Relaxed structures: F-43m BAs(100) on Pn-3m SiC2N4(100)

4 cells of BAs(100) on 1 of SiC2N4(100), with [011] along [010]; the film is strained by −1.8% and −1.8% in the plane and +1.0% along its normal. The learned potential PET-MAD placed the film on the substrate, for up to three pairs of terminations. DFT then relaxed up to 6 Å on each side of the interface, with the rest of the substrate held and the rest of the film rigid, and the same atoms of each slab alone.

The interface (40 As, 40 B, 12 C, 24 N and 6 Si atoms), relaxed in r2SCAN+rVV10:
122
Lattice="6.6394 0 0 0 6.6394 0 0 0 57.6" pbc="T T F"
N 6.25 0.354 7.292
C 5.962 1.147 8.103
N 5.722 2.094 8.972
Si 4.474 2.384 9.923
N 3.151 1.415 10.153
C 2.099 1.264 10.745
N 4.364 3.817 10.781
C 5.108 4.778 10.926
N 5.747 5.762 11.11
N 1.057 1.089 11.301
Si 0.055 0.045 12.182
N 5.674 0.966 13.111
N 0.966 5.674 13.111
C 4.98 1.66 13.805
C 1.66 4.98 13.805
N 4.286 2.354 14.499
N 2.354 4.286 14.499
Si 3.32 3.32 15.465
N 2.354 2.354 16.431
N 4.286 4.286 16.431
C 1.66 1.66 17.125
C 4.98 4.98 17.125
N 0.966 0.966 17.819
N 5.674 5.674 17.819
Si 0 0 18.785
N 5.674 0.966 19.751
N 0.966 5.674 19.751
C 4.98 1.66 20.445
C 1.66 4.98 20.445
N 4.286 2.354 21.138
N 2.354 4.286 21.138
Si 3.035 3.039 22.02
N 1.842 1.889 22.327
C 1.26 0.946 22.791
N 0.644 6.612 23.189
N 3.683 3.705 23.44
C 4.521 4.421 23.925
N 5.301 5.119 24.534
Si 6.564 6.228 24.701
N 1.177 5.378 25.591
As 2.842 1.18 25.679
C 2.437 5.86 25.741
As 6.164 1.608 25.771
N 2.955 4.926 26.596
B 1.181 1.337 27.007
B 4.493 1.343 26.953
B 1.468 4.719 26.995
B 4.123 4.808 27.38
As 1.198 3.023 28.154
As 4.493 3.019 28.204
As 1.191 6.391 28.303
As 4.581 6.479 28.32
B 2.824 3.083 29.441
B 6.178 3.072 29.397
B 2.853 6.418 29.496
B 6.208 6.396 29.509
As 2.859 1.436 30.673
As 6.19 1.435 30.665
As 2.861 4.741 30.661
As 6.181 4.721 30.655
B 1.202 1.422 31.866
B 4.522 1.422 31.866
B 1.202 4.742 31.866
B 4.522 4.742 31.866
As 1.202 3.082 33.074
As 4.522 3.082 33.074
As 1.202 6.402 33.074
As 4.522 6.402 33.074
B 2.862 3.082 34.281
B 6.182 3.082 34.281
B 2.862 6.402 34.281
B 6.182 6.402 34.281
As 2.862 1.422 35.489
As 6.182 1.422 35.489
As 2.862 4.742 35.489
As 6.182 4.742 35.489
B 1.202 1.422 36.697
B 4.522 1.422 36.697
B 1.202 4.742 36.697
B 4.522 4.742 36.697
As 1.202 3.082 37.904
As 4.522 3.082 37.904
As 1.202 6.402 37.904
As 4.522 6.402 37.904
B 2.862 3.082 39.112
B 6.182 3.082 39.112
B 2.862 6.402 39.112
B 6.182 6.402 39.112
As 2.862 1.422 40.319
As 6.182 1.422 40.319
As 2.862 4.742 40.319
As 6.182 4.742 40.319
B 1.202 1.422 41.527
B 4.522 1.422 41.527
B 1.202 4.742 41.527
B 4.522 4.742 41.527
As 1.202 3.082 42.734
As 4.522 3.082 42.734
As 1.202 6.402 42.734
As 4.522 6.402 42.734
B 2.862 3.082 43.942
B 6.182 3.082 43.942
B 2.862 6.402 43.942
B 6.182 6.402 43.942
As 2.878 1.424 45.094
As 6.172 1.424 45.094
As 2.88 4.745 45.198
As 6.168 4.745 45.197
B 1.206 1.422 46.208
B 4.526 1.421 46.278
B 1.204 4.743 46.398
B 4.525 4.743 46.501
As 1.202 3.026 47.524
As 1.202 6.462 47.528
As 4.524 2.986 47.658
As 4.523 6.502 47.663
B 2.801 0.46 48.558
B 6.244 0.468 48.559
B 2.803 2.385 48.557
B 6.244 2.375 48.559
As 2.459 1.426 50.322
As 6.595 1.422 50.328

The strained slab of F-43m BAs(100) alone (40 As and 40 B atoms), relaxed in r2SCAN+rVV10:
80
Lattice="6.6394 0 0 0 6.6394 0 0 0 38.4" pbc="T T F"
As 6.182 0.907 6.819
As 2.862 4.228 6.818
B 0.53 1.389 8.445
B 5.195 1.389 8.445
B 1.875 4.708 8.445
B 3.849 4.709 8.445
As 1.141 3.067 9.473
As 4.584 3.067 9.473
As 1.265 6.386 9.474
As 4.46 6.387 9.474
B 2.862 3.021 10.649
B 6.182 6.341 10.65
B 6.182 3.159 10.736
B 2.862 6.479 10.737
As 2.862 1.442 11.94
As 6.182 1.422 11.87
As 2.862 4.741 11.87
As 6.182 4.762 11.94
B 1.202 1.434 13.107
B 4.522 1.434 13.107
B 1.202 4.754 13.107
B 4.522 4.754 13.107
As 1.202 3.094 14.314
As 4.522 3.094 14.314
As 1.202 6.414 14.314
As 4.522 6.414 14.314
B 2.862 3.094 15.522
B 6.182 3.094 15.522
B 2.862 6.414 15.522
B 6.182 6.414 15.522
As 2.862 1.434 16.729
As 6.182 1.434 16.729
As 2.862 4.754 16.729
As 6.182 4.754 16.729
B 1.202 1.434 17.937
B 4.522 1.434 17.937
B 1.202 4.754 17.937
B 4.522 4.754 17.937
As 1.202 3.094 19.145
As 4.522 3.094 19.145
As 1.202 6.414 19.145
As 4.522 6.414 19.145
B 2.862 3.094 20.352
B 6.182 3.094 20.352
B 2.862 6.414 20.352
B 6.182 6.414 20.352
As 2.862 1.434 21.56
As 6.182 1.434 21.56
As 2.862 4.754 21.56
As 6.182 4.754 21.56
B 1.202 1.434 22.767
B 4.522 1.434 22.767
B 1.202 4.754 22.767
B 4.522 4.754 22.767
As 1.202 3.094 23.975
As 4.522 3.094 23.975
As 1.202 6.414 23.975
As 4.522 6.414 23.975
B 2.862 3.094 25.182
B 6.182 3.094 25.182
B 2.862 6.414 25.182
B 6.182 6.414 25.182
As 2.878 1.436 26.334
As 6.172 1.436 26.334
As 2.88 4.756 26.438
As 6.168 4.756 26.438
B 1.207 1.434 27.449
B 4.526 1.433 27.518
B 1.204 4.755 27.639
B 4.525 4.755 27.741
As 1.202 3.038 28.765
As 1.202 6.474 28.768
As 4.524 2.998 28.899
As 4.523 6.514 28.904
B 2.801 0.472 29.799
B 6.244 0.48 29.799
B 2.803 2.397 29.797
B 6.244 2.387 29.799
As 2.46 1.437 31.562
As 6.595 1.434 31.568
